Relaxed crystal structures

KMn2P2 (I4/mmm), relaxed in r2SCAN+rVV10:
{"group": "I4/mmm", "cell": {"a": 4.059, "c": 12.298}, "sites": [["K", "2a", 0, 0, 0], ["Mn", "4d", 0, 0.5, 0.25], ["P", "4e", 0, 0, 0.3496]]}

KCr2P2 (I4/mmm), relaxed in r2SCAN+rVV10:
{"group": "I4/mmm", "cell": {"a": 4.019, "c": 12.809}, "sites": [["K", "2a", 0, 0, 0], ["Cr", "4d", 0, 0.5, 0.25], ["P", "4e", 0, 0, 0.3426]]}

MnCoP8 (C2), relaxed in r2SCAN+rVV10:
{"group": "C2", "cell": {"a": 5.049, "b": 10.41, "c": 6.057, "beta": 113.55}, "sites": [["Mn", "2a", 0, 0.92, 0], ["Co", "2b", 0, 0.092, 0.5], ["P", "4c", 0.2589, 0.0742, 0.9202], ["P", "4c", 0.2678, 0.7716, 0.9406], ["P", "4c", 0.745, 0.9369, 0.5925], ["P", "4c", 0.7324, 0.2417, 0.5696]]}

VMnP8 (C2), relaxed in r2SCAN+rVV10:
{"group": "C2", "cell": {"a": 5.188, "b": 10.747, "c": 5.823, "beta": 110.98}, "sites": [["Mn", "2a", 0, 0.94, 0], ["V", "2b", 0, 0.0701, 0.5], ["P", "4c", 0.2715, 0.0942, 0.9289], ["P", "4c", 0.2713, 0.7863, 0.9382], ["P", "4c", 0.7259, 0.9194, 0.5735], ["P", "4c", 0.7253, 0.2306, 0.5603]]}

MnBe2P2 (P-3m1), relaxed in r2SCAN+rVV10:
{"group": "P-3m1", "cell": {"a": 3.619, "c": 6.101}, "sites": [["Mn", "1a", 0, 0, 0], ["Be", "2d", "1/3", "2/3", 0.6252], ["P", "2d", "1/3", "2/3", 0.2615]]}

MnBe2P2 (I-42d), relaxed in r2SCAN+rVV10:
{"group": "I-42d", "cell": {"a": 5.212, "c": 10.409}, "sites": [["Mn", "4a", 0, 0, 0], ["Be", "8c", 0, 0, 0.2486], ["P", "8d", 0.2657, 0.25, 0.125]]}

MnBe5P4 (I-4), relaxed in r2SCAN+rVV10:
{"group": "I-4", "cell": {"a": 5.16, "c": 10.314}, "sites": [["Mn", "2a", 0, 0, 0], ["Be", "2c", 0, 0.5, 0.25], ["Be", "4e", 0, 0, 0.2488], ["Be", "4f", 0, 0.5, 0.0022], ["P", "8g", 0.2579, 0.2597, 0.1287]]}

CrMnP8 (P1), relaxed in r2SCAN+rVV10:
{"group": "P1", "cell": {"a": 5.861, "b": 5.128, "c": 5.885, "alpha": 68.36, "beta": 95.23, "gamma": 115.32}, "sites": [["Mn", "1a", 0.858, 0.93, 0.224], ["Cr", "1a", 0.1424, 0.071, 0.7847], ["P", "1a", 0.1676, 0.7976, 0.1918], ["P", "1a", 0.8372, 0.2075, 0.8203], ["P", "1a", 0.1551, 0.3251, 0.3433], ["P", "1a", 0.8483, 0.6789, 0.6577], ["P", "1a", 0.5529, 0.5045, 0.1871], ["P", "1a", 0.4576, 0.51, 0.8165], ["P", "1a", 0.5523, 0.0449, 0.3107], ["P", "1a", 0.4576, 0.9648, 0.6954]]}

MnPO4 (C2221), relaxed in r2SCAN+rVV10:
{"group": "C222_1", "cell": {"a": 4.993, "b": 8.1, "c": 7.46}, "sites": [["Mn", "4b", 0, 0.2094, 0.25], ["P", "4a", 0.3989, 0, 0], ["O", "8c", 0.2236, 0.0467, 0.1601], ["O", "8c", 0.5775, 0.1459, 0.9415]]}
